Relaxed structures: P63/mmc Ti3AlC2(0001) on Pmc21 AlGaN2(010) [wurtzite (10-10)]

10 cells of Ti3AlC2(0001) on 5 of AlGaN2(010), with [14-50] along [201]; the film is strained by +1.6% and −3.5% in the plane and +0.7% along its normal. The learned potential PET-MAD placed the film on the substrate, for up to three pairs of terminations. DFT then relaxed up to 6 Å on each side of the interface, with the rest of the substrate held and the rest of the film rigid, and the same atoms of each slab alone.

The interface (60 Al, 40 C, 40 Ga, 80 N and 60 Ti atoms), relaxed in r2SCAN+rVV10:
280
Lattice="-6.2829 5.0877 0 -3.1415 -10.1755 0 0 0 51.84" pbc="T T F"
N -3.141 -8.211 6.759
N -6.283 -3.123 6.759
N -3.141 -3.123 6.759
N -6.283 1.965 6.759
N -3.141 1.965 6.759
Ga -3.142 -10.006 6.973
Ga -6.283 -4.918 6.973
Ga -3.142 -4.918 6.973
Ga -6.283 0.17 6.973
Ga -3.142 0.17 6.973
Al -4.711 -7.644 7.522
Al -7.853 -2.557 7.522
Al -4.711 -2.557 7.522
Al -1.57 -2.557 7.522
Al -4.711 2.531 7.522
N -7.853 -5.753 7.628
N -4.712 -5.753 7.628
N -7.853 -0.666 7.628
N -4.712 -0.666 7.628
N -1.57 -0.666 7.628
N -4.713 -8.281 9.363
Al -7.854 -5.076 9.447
Al -4.712 -5.076 9.447
Al -1.571 -5.076 9.447
N -7.854 -3.193 9.363
N -4.713 -3.193 9.363
N -1.571 -3.193 9.363
Al -4.712 0.012 9.447
Al -1.571 0.012 9.447
N -4.713 1.895 9.363
Ga -3.142 -7.645 10.291
N -6.283 -5.677 10.273
N -3.142 -5.677 10.273
Ga -6.283 -2.557 10.291
Ga -3.142 -2.557 10.291
N -6.283 -0.589 10.273
N -3.142 -0.589 10.273
Ga -6.283 2.53 10.291
Ga -3.142 2.53 10.291
N -6.283 4.499 10.273
Ga -3.142 -10.173 12.131
Ga -6.283 -5.086 12.131
Ga -3.142 -5.086 12.131
Ga -6.283 0.002 12.131
Ga -3.141 0.002 12.131
N -3.142 -8.212 12.16
N -6.283 -3.124 12.16
N -3.142 -3.124 12.16
N -6.283 1.963 12.16
N -3.142 1.963 12.16
Al -4.712 -7.631 13.032
Al -7.854 -2.544 13.032
Al -4.712 -2.544 13.032
Al -1.571 -2.544 13.032
Al -4.712 2.544 13.032
N -7.854 -5.743 13.069
N -4.712 -5.743 13.069
N -7.854 -0.655 13.069
N -4.712 -0.655 13.069
N -1.571 -0.655 13.069
N -4.712 -8.287 14.797
Al -7.854 -5.088 14.834
Al -4.712 -5.088 14.834
Al -1.571 -5.088 14.834
N -7.854 -3.199 14.797
N -4.712 -3.199 14.797
N -1.571 -3.199 14.797
Al -4.712 0 14.834
Al -1.571 0 14.834
N -4.712 1.889 14.797
Ga -6.283 -7.629 15.735
Ga -3.141 -7.629 15.735
N -6.283 -5.668 15.706
N -3.141 -5.668 15.706
Ga -6.283 -2.542 15.735
Ga -3.142 -2.542 15.735
N -6.283 -0.58 15.706
N -3.142 -0.58 15.706
Ga -6.283 2.546 15.735
N -6.283 4.507 15.706
Ga -3.142 -10.173 17.566
N -3.142 -8.212 17.595
Ga -6.283 -5.086 17.566
Ga -3.142 -5.086 17.566
N -6.283 -3.124 17.595
N -3.142 -3.124 17.595
Ga -6.283 0.002 17.566
Ga -3.141 0.002 17.566
N -6.283 1.963 17.595
N -3.142 1.963 17.595
Al -4.712 -7.631 18.467
N -7.854 -5.743 18.504
N -4.712 -5.743 18.504
Al -7.854 -2.544 18.467
Al -4.712 -2.544 18.467
Al -1.571 -2.544 18.467
N -7.854 -0.655 18.504
N -4.712 -0.655 18.504
N -1.571 -0.655 18.504
Al -4.712 2.544 18.467
N -4.712 -8.287 20.232
N -7.854 -3.199 20.232
N -4.712 -3.199 20.232
N -1.571 -3.199 20.232
N -4.712 1.889 20.232
Al -7.854 -5.088 20.269
Al -4.712 -5.088 20.269
Al -1.571 -5.088 20.269
Al -4.712 0 20.269
Al -1.571 0 20.269
N -6.283 -5.668 21.141
N -3.141 -5.668 21.141
N -6.283 -0.58 21.141
N -3.142 -0.58 21.141
N -6.283 4.507 21.141
Ga -6.283 -7.629 21.17
Ga -3.141 -7.629 21.17
Ga -6.283 -2.542 21.17
Ga -3.142 -2.542 21.17
Ga -6.283 2.546 21.17
N -3.132 -8.219 23.016
Ga -6.266 -5.087 23.009
Ga -3.141 -5.092 23.02
N -6.276 -3.126 22.995
N -3.145 -3.136 22.991
Ga -6.285 0 23.028
Ga -3.155 0.003 23.011
Ga -0.001 -0.002 23.015
N -6.289 1.954 23.006
N -3.153 1.956 23.01
Al -4.716 -7.642 23.867
N -7.838 -5.753 23.931
Al -7.836 -2.544 23.871
Al -4.706 -2.546 23.852
Al -1.584 -2.547 23.851
N -1.591 -0.667 23.945
Al -4.725 2.54 23.879
N -4.699 -5.76 23.98
N -7.857 -0.656 24.002
N -4.715 -0.653 24.006
N -4.701 -3.266 25.545
N -4.736 -8.331 25.577
N -7.75 -3.239 25.586
N -1.61 -3.206 25.578
N -4.777 1.894 25.63
Al -7.788 -5.132 25.715
Al -1.608 -0.029 25.732
Al -4.695 -5.169 25.798
Al -1.592 -5.093 25.8
Al -4.733 0.026 25.806
Ga -3.075 -7.978 26.582
Ga -3.198 -2.678 26.573
Ga -6.185 -2.565 26.579
Ga -3.165 2.417 26.598
Ga -6.384 2.611 26.581
N -6.271 4.599 26.562
N -6.281 -5.711 26.719
N -6.276 -0.496 26.805
N -3.151 -0.534 26.838
N -3.143 -5.602 26.91
Ti -6.081 4.864 28.641
Ti -6.343 -6.344 28.739
Ti -4.057 -4.349 28.699
Ti -4.798 -1.333 28.671
Ti -7.612 -0.325 28.67
Ti -2.645 0.731 28.69
Ti -1.957 -2.298 28.802
Ti -5.401 1.759 28.808
Ti -3.515 -7.302 28.889
Ti -7.031 -3.361 28.854
C -5.226 -7.721 29.833
C -5.825 -4.668 29.811
C -3.647 -2.646 29.842
C -6.482 -1.638 29.802
C -1.444 -0.594 29.775
C -4.274 0.362 29.79
C -7.096 1.393 29.797
C -4.92 3.477 29.765
C -2.997 -5.647 29.895
C -8.716 -3.659 29.883
Ti -4.091 -9.082 31.118
Ti -4.707 -6.017 31.139
Ti -7.539 -5.026 31.125
Ti -2.49 -3.988 31.126
Ti -5.314 -2.983 31.119
Ti -3.131 -0.952 31.11
Ti -5.951 0.057 31.113
Ti -3.753 2.106 31.122
Ti -6.576 3.132 31.117
Ti -8.149 -1.951 31.153
C -3.552 -7.389 32.427
C -6.381 -6.37 32.409
C -4.176 -4.334 32.419
C -7.001 -3.321 32.424
C -1.973 -2.3 32.415
C -4.804 -1.283 32.411
C -7.629 -0.264 32.415
C -2.613 0.748 32.412
C -5.433 1.767 32.409
C -6.065 4.819 32.403
Ti -5.238 -7.733 33.497
Ti -3.039 -5.697 33.497
Ti -5.867 -4.68 33.497
Ti -8.694 -3.662 33.497
Ti -3.667 -2.645 33.497
Ti -6.495 -1.627 33.497
Ti -1.468 -0.61 33.497
Ti -4.296 0.408 33.497
Ti -7.123 1.425 33.497
Ti -4.924 3.461 33.497
Al -4.097 -9.091 35.787
Al -4.725 -6.038 35.787
Al -7.553 -5.021 35.787
Al -2.526 -4.003 35.787
Al -5.354 -2.986 35.787
Al -8.181 -1.968 35.787
Al -3.155 -0.951 35.787
Al -5.982 0.067 35.787
Al -3.783 2.102 35.787
Al -6.61 3.12 35.787
Ti -5.239 -7.734 38.079
Ti -3.04 -5.699 38.079
Ti -5.867 -4.681 38.079
Ti -8.695 -3.664 38.079
Ti -3.668 -2.646 38.079
Ti -6.496 -1.629 38.079
Ti -1.469 -0.611 38.079
Ti -4.296 0.406 38.079
Ti -7.124 1.424 38.079
Ti -4.925 3.459 38.079
C -3.552 -7.393 39.169
C -6.379 -6.376 39.169
C -4.18 -4.34 39.169
C -7.007 -3.323 39.169
C -1.981 -2.305 39.169
C -4.808 -1.288 39.169
C -7.636 -0.27 39.169
C -2.609 0.747 39.169
C -5.436 1.765 39.169
C -6.065 4.817 39.169
Ti -4.069 -9.089 40.463
Ti -4.697 -6.036 40.463
Ti -7.524 -5.019 40.463
Ti -2.498 -4.001 40.463
Ti -5.325 -2.983 40.463
Ti -8.153 -1.966 40.463
Ti -3.126 -0.948 40.463
Ti -5.954 0.069 40.463
Ti -3.755 2.104 40.463
Ti -6.582 3.122 40.463
C -5.218 -7.729 41.752
C -3.019 -5.694 41.752
C -5.847 -4.677 41.752
C -8.674 -3.659 41.752
C -3.648 -2.642 41.752
C -6.475 -1.624 41.752
C -1.449 -0.606 41.752
C -4.276 0.411 41.752
C -7.103 1.429 41.752
C -4.904 3.464 41.752
Ti -3.533 -7.389 42.848
Ti -6.36 -6.371 42.848
Ti -4.161 -4.336 42.848
Ti -6.988 -3.319 42.848
Ti -1.962 -2.301 42.848
Ti -4.789 -1.284 42.848
Ti -7.617 -0.266 42.848
Ti -2.59 0.751 42.848
Ti -5.418 1.769 42.848
Ti -6.046 4.822 42.848
Al -4.026 -9.082 45.094
Al -4.654 -6.029 45.094
Al -7.481 -5.012 45.094
Al -2.455 -3.994 45.094
Al -5.282 -2.977 45.094
Al -8.11 -1.959 45.094
Al -3.083 -0.942 45.094
Al -5.911 0.076 45.094
Al -3.712 2.111 45.094
Al -6.539 3.129 45.094

The strained slab of P63/mmc Ti3AlC2(0001) alone (20 Al, 40 C and 60 Ti atoms), relaxed in r2SCAN+rVV10:
120
Lattice="-6.2829 5.0877 0 -3.1415 -10.1755 0 0 0 30.24" pbc="T T F"
Ti -3.53 -7.382 6.971
Ti -6.357 -6.364 6.971
Ti -4.158 -4.329 6.971
Ti -6.985 -3.311 6.971
Ti -1.959 -2.294 6.971
Ti -4.786 -1.276 6.971
Ti -7.614 -0.259 6.971
Ti -2.587 0.759 6.971
Ti -5.415 1.776 6.971
Ti -6.043 4.829 6.971
C -5.223 -7.727 8.009
C -3.024 -5.692 8.009
C -5.851 -4.675 8.009
C -8.678 -3.657 8.009
C -3.652 -2.64 8.009
C -6.479 -1.622 8.009
C -1.453 -0.605 8.009
C -4.28 0.413 8.009
C -7.108 1.431 8.009
C -4.909 3.466 8.009
Ti -4.072 -9.084 9.337
Ti -4.701 -6.032 9.337
Ti -7.528 -5.014 9.337
Ti -2.502 -3.996 9.337
Ti -5.329 -2.979 9.337
Ti -8.156 -1.961 9.337
Ti -3.13 -0.944 9.337
Ti -5.957 0.074 9.337
Ti -3.758 2.109 9.337
Ti -6.586 3.126 9.337
C -3.552 -7.388 10.622
C -6.379 -6.37 10.622
C -4.18 -4.335 10.622
C -7.008 -3.318 10.622
C -1.981 -2.3 10.622
C -4.809 -1.283 10.622
C -7.636 -0.265 10.622
C -2.61 0.752 10.622
C -5.437 1.77 10.622
C -6.065 4.823 10.622
Ti -5.243 -7.732 11.702
Ti -3.044 -5.697 11.702
Ti -5.871 -4.679 11.702
Ti -8.698 -3.662 11.702
Ti -3.672 -2.644 11.702
Ti -6.499 -1.626 11.702
Ti -1.473 -0.609 11.702
Ti -4.3 0.409 11.702
Ti -7.128 1.426 11.702
Ti -4.929 3.461 11.702
Al -4.101 -9.09 13.992
Al -4.73 -6.037 13.992
Al -7.557 -5.02 13.992
Al -2.531 -4.002 13.992
Al -5.358 -2.985 13.992
Al -8.185 -1.967 13.992
Al -3.159 -0.95 13.992
Al -5.986 0.068 13.992
Al -3.787 2.103 13.992
Al -6.615 3.12 13.992
Ti -5.244 -7.733 16.283
Ti -3.045 -5.698 16.283
Ti -5.872 -4.681 16.283
Ti -8.699 -3.663 16.283
Ti -3.673 -2.646 16.283
Ti -6.5 -1.628 16.283
Ti -1.474 -0.61 16.283
Ti -4.301 0.407 16.283
Ti -7.128 1.425 16.283
Ti -4.929 3.46 16.283
C -3.556 -7.392 17.374
C -6.384 -6.375 17.374
C -4.185 -4.34 17.374
C -7.012 -3.322 17.374
C -1.986 -2.304 17.374
C -4.813 -1.287 17.374
C -7.64 -0.269 17.374
C -2.614 0.748 17.374
C -5.441 1.766 17.374
C -6.069 4.818 17.374
Ti -4.073 -9.088 18.668
Ti -4.702 -6.035 18.668
Ti -7.529 -5.018 18.668
Ti -2.503 -4 18.668
Ti -5.33 -2.983 18.668
Ti -8.157 -1.965 18.668
Ti -3.131 -0.947 18.668
Ti -5.958 0.07 18.668
Ti -3.759 2.105 18.668
Ti -6.587 3.123 18.668
C -5.223 -7.728 19.957
C -3.024 -5.693 19.957
C -5.851 -4.676 19.957
C -8.679 -3.658 19.957
C -3.652 -2.641 19.957
C -6.48 -1.623 19.957
C -1.453 -0.606 19.957
C -4.281 0.412 19.957
C -7.108 1.43 19.957
C -4.909 3.465 19.957
Ti -3.538 -7.388 21.052
Ti -6.365 -6.37 21.052
Ti -4.166 -4.335 21.052
Ti -6.993 -3.318 21.052
Ti -1.967 -2.3 21.052
Ti -4.794 -1.283 21.052
Ti -7.621 -0.265 21.052
Ti -2.595 0.752 21.052
Ti -5.422 1.77 21.052
Ti -6.051 4.823 21.052
Al -4.03 -9.081 23.299
Al -4.659 -6.028 23.299
Al -7.486 -5.011 23.299
Al -2.46 -3.993 23.299
Al -5.287 -2.976 23.299
Al -8.114 -1.958 23.299
Al -3.088 -0.941 23.299
Al -5.915 0.077 23.299
Al -3.716 2.112 23.299
Al -6.544 3.129 23.299

The interface (60 Al, 40 C, 40 Ga, 80 N and 60 Ti atoms), relaxed in r2SCAN+rVV10:
280
Lattice="-6.2829 5.0877 0 -3.1415 -10.1755 0 0 0 51.84" pbc="T T F"
N -3.141 -8.211 6.755
N -6.283 -3.123 6.755
N -3.141 -3.123 6.755
N -6.283 1.965 6.755
N -3.141 1.965 6.755
Ga -3.142 -10.006 6.968
Ga -6.283 -4.918 6.968
Ga -3.142 -4.918 6.968
Ga -6.283 0.17 6.968
Ga -3.142 0.17 6.968
Al -4.711 -7.644 7.517
Al -7.853 -2.557 7.517
Al -4.711 -2.557 7.517
Al -1.57 -2.557 7.517
Al -4.711 2.531 7.517
N -7.853 -5.753 7.623
N -4.712 -5.753 7.623
N -7.853 -0.666 7.623
N -4.712 -0.666 7.623
N -1.57 -0.666 7.623
N -4.713 -8.281 9.359
Al -7.854 -5.076 9.443
Al -4.712 -5.076 9.443
Al -1.571 -5.076 9.443
N -7.854 -3.193 9.359
N -4.713 -3.193 9.359
N -1.571 -3.193 9.359
Al -4.712 0.012 9.443
Al -1.571 0.012 9.443
N -4.713 1.895 9.359
Ga -3.142 -7.645 10.286
N -6.283 -5.677 10.268
N -3.142 -5.677 10.268
Ga -6.283 -2.557 10.286
Ga -3.142 -2.557 10.286
N -6.283 -0.589 10.268
N -3.142 -0.589 10.268
Ga -6.283 2.53 10.286
Ga -3.142 2.53 10.286
N -6.283 4.499 10.268
Ga -3.142 -10.173 12.126
Ga -6.283 -5.086 12.126
Ga -3.142 -5.086 12.126
Ga -6.283 0.002 12.126
Ga -3.141 0.002 12.126
N -3.142 -8.212 12.155
N -6.283 -3.124 12.155
N -3.142 -3.124 12.155
N -6.283 1.963 12.155
N -3.142 1.963 12.155
Al -4.712 -7.631 13.027
Al -7.854 -2.544 13.027
Al -4.712 -2.544 13.027
Al -1.571 -2.544 13.027
Al -4.712 2.544 13.027
N -7.854 -5.743 13.065
N -4.712 -5.743 13.065
N -7.854 -0.655 13.065
N -4.712 -0.655 13.065
N -1.571 -0.655 13.065
N -4.712 -8.287 14.792
Al -7.854 -5.088 14.83
Al -4.712 -5.088 14.83
Al -1.571 -5.088 14.83
N -7.854 -3.199 14.792
N -4.712 -3.199 14.792
N -1.571 -3.199 14.792
Al -4.712 0 14.83
Al -1.571 0 14.83
N -4.712 1.889 14.792
Ga -6.283 -7.629 15.731
Ga -3.141 -7.629 15.731
N -6.283 -5.668 15.702
N -3.141 -5.668 15.702
Ga -6.283 -2.542 15.731
Ga -3.142 -2.542 15.731
N -6.283 -0.58 15.702
N -3.142 -0.58 15.702
Ga -6.283 2.546 15.731
N -6.283 4.507 15.702
Ga -3.142 -10.173 17.561
N -3.142 -8.212 17.59
Ga -6.283 -5.086 17.561
Ga -3.142 -5.086 17.561
N -6.283 -3.124 17.59
N -3.142 -3.124 17.59
Ga -6.283 0.002 17.561
Ga -3.141 0.002 17.561
N -6.283 1.963 17.59
N -3.142 1.963 17.59
Al -4.712 -7.631 18.462
N -7.854 -5.743 18.5
N -4.712 -5.743 18.5
Al -7.854 -2.544 18.462
Al -4.712 -2.544 18.462
Al -1.571 -2.544 18.462
N -7.854 -0.655 18.5
N -4.712 -0.655 18.5
N -1.571 -0.655 18.5
Al -4.712 2.544 18.462
N -4.712 -8.287 20.227
N -7.854 -3.199 20.227
N -4.712 -3.199 20.227
N -1.571 -3.199 20.227
N -4.712 1.889 20.227
Al -7.854 -5.088 20.265
Al -4.712 -5.088 20.265
Al -1.571 -5.088 20.265
Al -4.712 0 20.265
Al -1.571 0 20.265
N -6.283 -5.668 21.137
N -3.141 -5.668 21.137
N -6.283 -0.58 21.137
N -3.142 -0.58 21.137
N -6.283 4.507 21.137
Ga -6.283 -7.629 21.166
Ga -3.141 -7.629 21.166
Ga -6.283 -2.542 21.166
Ga -3.142 -2.542 21.166
Ga -6.283 2.546 21.166
Ga -3.147 -10.169 23.001
N -3.149 -8.213 23.014
Ga -6.287 -5.089 23.001
Ga -3.147 -5.085 23
N -6.291 -3.132 23.015
N -3.147 -3.127 23.007
Ga -6.288 0.003 22.996
Ga -3.149 0.003 23.004
N -6.291 1.962 23
N -3.149 1.962 23.015
Al -4.721 -7.633 23.879
Al -7.862 -2.541 23.878
Al -4.716 -2.542 23.871
Al -1.576 -2.533 23.859
N -7.858 -0.655 23.944
N -4.723 -0.659 23.942
Al -4.727 2.548 23.862
N -7.862 -5.738 23.952
N -4.714 -5.744 23.953
N -1.574 -0.646 23.955
N -4.718 -8.313 25.637
N -7.884 -3.194 25.636
N -4.723 -3.197 25.621
N -1.56 -3.196 25.591
N -4.755 1.845 25.593
Al -7.858 -5.091 25.736
Al -4.732 -5.079 25.728
Al -1.57 -5.069 25.711
Al -4.742 -0.038 25.732
Al -1.566 -0.034 25.752
Ga -3.168 -7.576 26.597
N -6.288 -5.75 26.598
N -3.146 -5.561 26.644
Ga -6.304 -2.572 26.599
Ga -3.131 -2.628 26.613
N -6.315 -0.579 26.649
N -3.167 -0.625 26.629
Ga -3.187 2.436 26.554
Ga -6.288 2.511 26.605
N -6.262 4.514 26.655
Al -6.317 -5.902 28.492
Al -3.07 -4.865 28.475
Al -3.246 -0.559 28.53
Al -6.327 -0.302 28.559
Al -6.227 4.639 28.579
Al -4.422 -8.175 28.838
Al -1.41 -2.71 28.84
Al -4.537 1.845 28.822
Al -5.676 -3.306 28.895
Al -8.221 -2.766 28.884
Ti -1.883 -0.962 30.945
Ti -4.744 0.049 30.923
Ti -2.9 -9.106 31.038
Ti -3.518 -6.12 30.969
Ti -6.346 -4.992 31.009
Ti -1.295 -4.099 31.014
Ti -4.058 -3.005 30.956
Ti -6.919 -1.978 31.026
Ti -5.411 3.12 31.008
Ti -2.616 2.108 31.051
C -4.628 -4.691 32.035
C -4.036 -7.752 32.11
C -6.863 -6.706 32.091
C -1.829 -5.744 32.077
C -7.47 -3.666 32.095
C -2.41 -2.667 32.064
C -5.224 -1.652 32.06
C -0.249 -0.626 32.102
C -3.069 0.388 32.054
C -5.891 1.397 32.063
Ti -3.576 -1.307 33.35
Ti -2.336 -7.411 33.378
Ti -5.166 -6.384 33.376
Ti -7.994 -5.372 33.38
Ti -2.963 -4.364 33.363
Ti -5.773 -3.334 33.368
Ti -0.764 -2.331 33.37
Ti -6.405 -0.293 33.371
Ti -1.402 0.728 33.376
Ti -4.229 1.745 33.374
C -2.854 -9.107 34.662
C -5.681 -8.089 34.662
C -3.482 -6.054 34.662
C -6.309 -5.037 34.662
C -1.283 -4.019 34.662
C -4.111 -3.001 34.662
C -6.938 -1.984 34.662
C -1.911 -0.966 34.662
C -4.739 0.051 34.662
C -5.367 3.104 34.662
Ti -3.996 -7.749 35.751
Ti -6.823 -6.731 35.751
Ti -1.797 -5.713 35.751
Ti -4.624 -4.696 35.751
Ti -7.451 -3.678 35.751
Ti -2.425 -2.661 35.751
Ti -5.252 -1.643 35.751
Ti -0.226 -0.626 35.751
Ti -3.053 0.392 35.751
Ti -5.881 1.409 35.751
Al -2.312 -7.408 38.043
Al -5.139 -6.391 38.043
Al -7.966 -5.373 38.043
Al -2.94 -4.356 38.043
Al -5.767 -3.338 38.043
Al -0.741 -2.321 38.043
Al -3.568 -1.303 38.043
Al -6.396 -0.285 38.043
Al -1.369 0.732 38.043
Al -4.197 1.75 38.043
Ti -3.995 -7.748 40.333
Ti -6.823 -6.731 40.333
Ti -1.796 -5.713 40.333
Ti -4.624 -4.696 40.333
Ti -7.451 -3.678 40.333
Ti -2.425 -2.661 40.333
Ti -5.252 -1.643 40.333
Ti -0.226 -0.626 40.333
Ti -3.053 0.392 40.333
Ti -5.88 1.409 40.333
C -2.857 -9.107 41.417
C -5.684 -8.09 41.417
C -3.485 -6.054 41.417
C -6.312 -5.037 41.417
C -1.286 -4.019 41.417
C -4.113 -3.002 41.417
C -6.941 -1.984 41.417
C -1.914 -0.967 41.417
C -4.742 0.051 41.417
C -5.37 3.103 41.417
Ti -2.337 -7.412 42.706
Ti -5.164 -6.394 42.706
Ti -7.992 -5.377 42.706
Ti -2.965 -4.359 42.706
Ti -5.793 -3.342 42.706
Ti -0.766 -2.324 42.706
Ti -3.594 -1.306 42.706
Ti -6.421 -0.289 42.706
Ti -1.395 0.729 42.706
Ti -4.222 1.746 42.706
C -4.019 -7.752 44.027
C -6.846 -6.734 44.027
C -1.82 -5.716 44.027
C -4.647 -4.699 44.027
C -7.475 -3.681 44.027
C -2.448 -2.664 44.027
C -5.276 -1.646 44.027
C -0.249 -0.629 44.027
C -3.077 0.389 44.027
C -5.904 1.406 44.027
Ti -2.882 -9.11 45.092
Ti -5.709 -8.092 45.092
Ti -3.51 -6.057 45.092
Ti -6.338 -5.04 45.092
Ti -1.311 -4.022 45.092
Ti -4.139 -3.004 45.092
Ti -6.966 -1.987 45.092
Ti -1.94 -0.969 45.092
Ti -4.767 0.048 45.092
Ti -5.395 3.101 45.092

The strained slab of P63/mmc Ti3AlC2(0001) alone (20 Al, 40 C and 60 Ti atoms), relaxed in r2SCAN+rVV10:
120
Lattice="-6.2829 5.0877 0 -3.1415 -10.1755 0 0 0 30.24" pbc="T T F"
Al -2.396 -7.398 6.947
Al -5.225 -6.381 6.947
Al -8.051 -5.364 6.948
Al -3.024 -4.346 6.945
Al -5.851 -3.329 6.946
Al -0.825 -2.312 6.946
Al -3.651 -1.293 6.947
Al -6.479 -0.276 6.947
Al -1.454 0.742 6.947
Al -4.281 1.758 6.947
Ti -2.901 -9.09 9.196
Ti -5.728 -8.072 9.196
Ti -3.529 -6.037 9.196
Ti -6.357 -5.02 9.196
Ti -1.33 -4.002 9.196
Ti -4.157 -2.985 9.196
Ti -6.985 -1.967 9.195
Ti -1.958 -0.949 9.196
Ti -4.786 0.068 9.196
Ti -5.414 3.12 9.196
C -4.04 -7.728 10.289
C -6.868 -6.711 10.289
C -1.841 -5.693 10.289
C -4.669 -4.676 10.289
C -7.496 -3.658 10.289
C -2.47 -2.641 10.289
C -5.297 -1.623 10.289
C -0.27 -0.606 10.289
C -3.098 0.412 10.289
C -5.925 1.429 10.289
Ti -2.361 -7.389 11.575
Ti -5.188 -6.372 11.576
Ti -8.016 -5.354 11.575
Ti -2.99 -4.337 11.576
Ti -5.817 -3.319 11.575
Ti -0.79 -2.301 11.575
Ti -3.618 -1.284 11.575
Ti -6.445 -0.266 11.575
Ti -1.419 0.751 11.575
Ti -4.246 1.769 11.575
C -2.882 -9.086 12.87
C -5.709 -8.068 12.87
C -3.51 -6.033 12.87
C -6.338 -5.016 12.87
C -1.311 -3.998 12.87
C -4.139 -2.981 12.87
C -6.966 -1.963 12.87
C -1.94 -0.945 12.87
C -4.767 0.072 12.87
C -5.395 3.125 12.87
Ti -4.024 -7.728 13.959
Ti -6.851 -6.71 13.959
Ti -1.825 -5.693 13.959
Ti -4.652 -4.675 13.959
Ti -7.479 -3.657 13.959
Ti -2.453 -2.64 13.959
Ti -5.28 -1.622 13.959
Ti -0.254 -0.605 13.959
Ti -3.081 0.413 13.959
Ti -5.909 1.43 13.959
Al -2.34 -7.387 16.251
Al -5.167 -6.37 16.251
Al -7.995 -5.352 16.251
Al -2.968 -4.335 16.251
Al -5.795 -3.317 16.251
Al -0.769 -2.3 16.251
Al -3.596 -1.282 16.251
Al -6.424 -0.264 16.251
Al -1.397 0.753 16.251
Al -4.225 1.771 16.251
Ti -4.023 -7.728 18.541
Ti -6.851 -6.71 18.541
Ti -1.824 -5.692 18.541
Ti -4.652 -4.675 18.541
Ti -7.479 -3.657 18.541
Ti -2.453 -2.64 18.541
Ti -5.28 -1.622 18.541
Ti -0.254 -0.605 18.541
Ti -3.081 0.413 18.541
Ti -5.908 1.43 18.541
C -2.885 -9.086 19.625
C -5.712 -8.069 19.625
C -3.513 -6.034 19.625
C -6.34 -5.016 19.625
C -1.314 -3.998 19.625
C -4.141 -2.981 19.625
C -6.969 -1.963 19.625
C -1.942 -0.946 19.625
C -4.77 0.072 19.625
C -5.398 3.124 19.625
Ti -2.365 -7.391 20.914
Ti -5.193 -6.373 20.914
Ti -8.02 -5.356 20.914
Ti -2.994 -4.338 20.914
Ti -5.821 -3.321 20.914
Ti -0.795 -2.303 20.914
Ti -3.622 -1.286 20.914
Ti -6.449 -0.268 20.914
Ti -1.423 0.75 20.914
Ti -4.25 1.767 20.914
C -4.047 -7.731 22.235
C -6.875 -6.713 22.235
C -1.848 -5.696 22.235
C -4.675 -4.678 22.235
C -7.503 -3.66 22.235
C -2.476 -2.643 22.235
C -5.304 -1.625 22.235
C -0.277 -0.608 22.235
C -3.105 0.41 22.235
C -5.932 1.427 22.235
Ti -2.91 -9.089 23.3
Ti -5.737 -8.071 23.3
Ti -3.538 -6.036 23.3
Ti -6.366 -5.019 23.3
Ti -1.339 -4.001 23.3
Ti -4.167 -2.984 23.3
Ti -6.994 -1.966 23.3
Ti -1.968 -0.948 23.3
Ti -4.795 0.069 23.3
Ti -5.423 3.122 23.3
